Relaxed structures from a DFT study of Ti(HI)(NH)I2 adsorbed on N/Ti-terminated TiN(100)

They can include metastable forms and reference structures, such as a clean host or a free molecule. Learned potentials proposed many of the starting structures, and made any amorphous part.

A slab (H2I3N49Ti49), relaxed in rev-vdW-DF2 with the first 48 atoms held:
103
Lattice="10.7848 0 0 -4.148 9.9552 0 0 0 25" pbc="T T F"
N 0.01 0 6
Ti 2.084 0.415 6
N 4.158 0.83 6
Ti 6.232 1.244 6
N 8.306 1.659 6
Ti -0.405 2.074 6
N 1.669 2.489 6
Ti 3.743 2.904 6
N 5.817 3.318 6
Ti 7.891 3.733 6
N -0.82 4.148 6
Ti 1.254 4.563 6
N 3.328 4.978 6
Ti 5.402 5.392 6
N 7.476 5.807 6
Ti -1.234 6.222 6
N 0.84 6.637 6
Ti 2.914 7.052 6
N 4.988 7.466 6
Ti 7.062 7.881 6
N -1.649 8.296 6
Ti 0.425 8.711 6
N 2.499 9.126 6
Ti 4.573 9.54 6
Ti 0.01 0 8.115
N 2.084 0.415 8.115
Ti 4.158 0.83 8.115
N 6.232 1.244 8.115
Ti 8.306 1.659 8.115
N -0.405 2.074 8.115
Ti 1.669 2.489 8.115
N 3.743 2.904 8.115
Ti 5.817 3.318 8.115
N 7.891 3.733 8.115
Ti -0.82 4.148 8.115
N 1.254 4.563 8.115
Ti 3.328 4.978 8.115
N 5.402 5.392 8.115
Ti 7.476 5.807 8.115
N -1.234 6.222 8.115
Ti 0.84 6.637 8.115
N 2.914 7.052 8.115
Ti 4.988 7.466 8.115
N 7.062 7.881 8.115
Ti -1.649 8.296 8.115
N 0.425 8.711 8.115
Ti 2.499 9.126 8.115
N 4.573 9.54 8.115
Ti 2.065 0.386 10.22
N 4.157 0.829 10.239
Ti 6.242 1.246 10.208
N 8.309 1.656 10.24
Ti -0.401 2.034 10.227
N 1.67 2.486 10.241
Ti 3.746 2.906 10.214
N 5.817 3.32 10.235
Ti 7.888 3.745 10.217
N -0.818 4.144 10.24
Ti 1.252 4.571 10.206
N 3.328 4.976 10.239
Ti 5.409 5.411 10.229
Ti -1.259 6.246 10.228
N 0.838 6.636 10.238
Ti 2.929 7.053 10.22
Ti 0.402 8.7 10.218
N 2.5 9.126 10.237
Ti 4.608 9.523 10.22
N 7.473 5.822 10.258
N 4.996 7.469 10.259
N -1.661 8.294 10.258
N -4.137 9.952 10.26
Ti 7.06 7.904 10.403
Ti 4.169 0.849 12.227
Ti 8.291 1.662 12.225
Ti 1.685 2.497 12.228
Ti 5.805 3.307 12.226
Ti -0.799 4.141 12.221
Ti 3.322 4.958 12.232
Ti 0.85 6.623 12.229
Ti 2.481 9.138 12.221
N 2.115 0.439 12.323
Ti 7.481 5.733 12.288
N 2.88 7.043 12.338
Ti 4.897 7.441 12.33
Ti -1.558 8.308 12.337
N 0.459 8.719 12.33
N 4.538 9.548 12.324
Ti -0.001 0.069 12.434
N 6.233 1.245 12.378
N -0.408 2.105 12.374
N 3.743 2.901 12.381
N 7.894 3.717 12.353
N 1.256 4.558 12.375
N 5.392 5.372 12.361
N -1.225 6.203 12.368
N 7.06 7.887 12.523
Ti 7.035 8.15 14.485
N -4.129 9.912 14.467
H -0.123 0.719 15.136
H -1.884 4.648 15.311
I 4.542 7.3 15.333
I -1.144 8.389 15.304
I 7.334 5.182 15.475

A slab (H2I3N49Ti49), relaxed in rev-vdW-DF2 with the first 48 atoms held:
103
Lattice="10.7848 0 0 -4.148 9.9552 0 0 0 25" pbc="T T F"
N 0.01 0 6
Ti 2.084 0.415 6
N 4.158 0.83 6
Ti 6.232 1.244 6
N 8.306 1.659 6
Ti -0.405 2.074 6
N 1.669 2.489 6
Ti 3.743 2.904 6
N 5.817 3.318 6
Ti 7.891 3.733 6
N -0.82 4.148 6
Ti 1.254 4.563 6
N 3.328 4.978 6
Ti 5.402 5.392 6
N 7.476 5.807 6
Ti -1.234 6.222 6
N 0.84 6.637 6
Ti 2.914 7.052 6
N 4.988 7.466 6
Ti 7.062 7.881 6
N -1.649 8.296 6
Ti 0.425 8.711 6
N 2.499 9.126 6
Ti 4.573 9.54 6
Ti 0.01 0 8.115
N 2.084 0.415 8.115
Ti 4.158 0.83 8.115
N 6.232 1.244 8.115
Ti 8.306 1.659 8.115
N -0.405 2.074 8.115
Ti 1.669 2.489 8.115
N 3.743 2.904 8.115
Ti 5.817 3.318 8.115
N 7.891 3.733 8.115
Ti -0.82 4.148 8.115
N 1.254 4.563 8.115
Ti 3.328 4.978 8.115
N 5.402 5.392 8.115
Ti 7.476 5.807 8.115
N -1.234 6.222 8.115
Ti 0.84 6.637 8.115
N 2.914 7.052 8.115
Ti 4.988 7.466 8.115
N 7.062 7.881 8.115
Ti -1.649 8.296 8.115
N 0.425 8.711 8.115
Ti 2.499 9.126 8.115
N 4.573 9.54 8.115
Ti 2.086 0.405 10.218
N 4.158 0.83 10.235
Ti 6.23 1.245 10.215
N 8.304 1.66 10.239
Ti -0.407 2.096 10.216
N 1.668 2.494 10.238
Ti 3.737 2.91 10.211
N 5.82 3.32 10.241
Ti 7.906 3.761 10.232
Ti 1.222 4.587 10.224
N 3.327 4.979 10.242
Ti 5.427 5.401 10.221
Ti 2.881 7.043 10.231
N 4.984 7.464 10.243
Ti 7.086 7.853 10.226
Ti 0.42 8.687 10.216
N 2.498 9.125 10.24
Ti 4.575 9.531 10.207
N -4.14 9.952 10.233
N -0.822 4.156 10.257
N 7.49 5.809 10.262
N 0.835 6.637 10.264
N -1.646 8.284 10.251
Ti -1.222 6.212 10.396
Ti 10.774 0.001 12.216
Ti 4.173 0.854 12.222
Ti 8.29 1.645 12.23
Ti 1.683 2.479 12.229
Ti 5.815 3.306 12.233
Ti 3.34 4.964 12.228
Ti 4.978 7.476 12.234
Ti 2.503 9.141 12.229
N -0.403 2.028 12.312
Ti -0.804 4.054 12.342
N 1.278 4.543 12.323
N 5.375 5.384 12.337
Ti 7.402 5.798 12.349
Ti -1.658 8.389 12.278
N 0.431 8.745 12.321
N 2.078 0.434 12.362
N 6.23 1.244 12.382
N 3.744 2.906 12.379
N 7.879 3.709 12.36
Ti 0.903 6.651 12.442
N 2.938 7.058 12.383
N 7.052 7.9 12.354
N 4.571 9.541 12.375
N -1.233 6.216 12.499
Ti -1.04 6.135 14.458
N 0.714 6.688 14.51
H 1.508 6.802 15.147
I -0.528 3.564 15.256
I 7.064 5.896 15.302
I -1.077 8.878 15.404
H -2.537 9.599 15.753

A slab (H2I3N49Ti49), relaxed in rev-vdW-DF2 with the first 48 atoms held:
103
Lattice="10.7848 0 0 -4.148 9.9552 0 0 0 25" pbc="T T F"
N 0.01 0 6
Ti 2.084 0.415 6
N 4.158 0.83 6
Ti 6.232 1.244 6
N 8.306 1.659 6
Ti -0.405 2.074 6
N 1.669 2.489 6
Ti 3.743 2.904 6
N 5.817 3.318 6
Ti 7.891 3.733 6
N -0.82 4.148 6
Ti 1.254 4.563 6
N 3.328 4.978 6
Ti 5.402 5.392 6
N 7.476 5.807 6
Ti -1.234 6.222 6
N 0.84 6.637 6
Ti 2.914 7.052 6
N 4.988 7.466 6
Ti 7.062 7.881 6
N -1.649 8.296 6
Ti 0.425 8.711 6
N 2.499 9.126 6
Ti 4.573 9.54 6
Ti 0.01 0 8.115
N 2.084 0.415 8.115
Ti 4.158 0.83 8.115
N 6.232 1.244 8.115
Ti 8.306 1.659 8.115
N -0.405 2.074 8.115
Ti 1.669 2.489 8.115
N 3.743 2.904 8.115
Ti 5.817 3.318 8.115
N 7.891 3.733 8.115
Ti -0.82 4.148 8.115
N 1.254 4.563 8.115
Ti 3.328 4.978 8.115
N 5.402 5.392 8.115
Ti 7.476 5.807 8.115
N -1.234 6.222 8.115
Ti 0.84 6.637 8.115
N 2.914 7.052 8.115
Ti 4.988 7.466 8.115
N 7.062 7.881 8.115
Ti -1.649 8.296 8.115
N 0.425 8.711 8.115
Ti 2.499 9.126 8.115
N 4.573 9.54 8.115
Ti 2.065 0.393 10.236
N 4.157 0.831 10.239
Ti 6.241 1.247 10.209
N 8.306 1.666 10.242
Ti -0.403 2.051 10.225
N 1.669 2.486 10.242
Ti 3.742 2.904 10.213
N 5.818 3.318 10.239
Ti 7.886 3.768 10.231
N -0.821 4.149 10.246
Ti 1.245 4.565 10.212
N 3.328 4.976 10.237
Ti 5.423 5.398 10.21
Ti -1.265 6.242 10.231
N 0.835 6.634 10.24
Ti 2.918 7.051 10.213
Ti 0.404 8.704 10.218
N 2.501 9.128 10.232
Ti 4.606 9.538 10.214
N 7.475 5.811 10.264
N 4.997 7.466 10.252
N -1.654 8.295 10.253
N -4.134 9.944 10.262
Ti 7.085 7.873 10.377
Ti 4.17 0.85 12.231
Ti 8.292 1.666 12.232
Ti 1.68 2.494 12.235
Ti 5.804 3.312 12.229
Ti -0.806 4.144 12.235
Ti 3.317 4.957 12.223
Ti 0.86 6.626 12.233
Ti 4.903 7.444 12.249
Ti 2.495 9.142 12.217
Ti -0.024 0.068 12.333
N 5.366 5.377 12.322
N -1.205 6.207 12.334
Ti -1.55 8.32 12.336
N 0.477 8.726 12.312
N 4.553 9.538 12.323
N 2.1 0.436 12.371
N 6.233 1.245 12.376
N -0.406 2.094 12.358
N 3.742 2.906 12.381
N 7.893 3.711 12.386
N 1.254 4.56 12.377
N 2.913 7.049 12.381
Ti 7.478 5.744 12.453
N 7.078 7.886 12.491
Ti 7.32 7.757 14.45
N 7.278 5.942 14.489
H 7.246 5.189 15.182
I 10.157 0.024 15.349
I -0.936 8.333 15.265
I 7.571 6.955 18.058
H 6.271 6.542 18.958
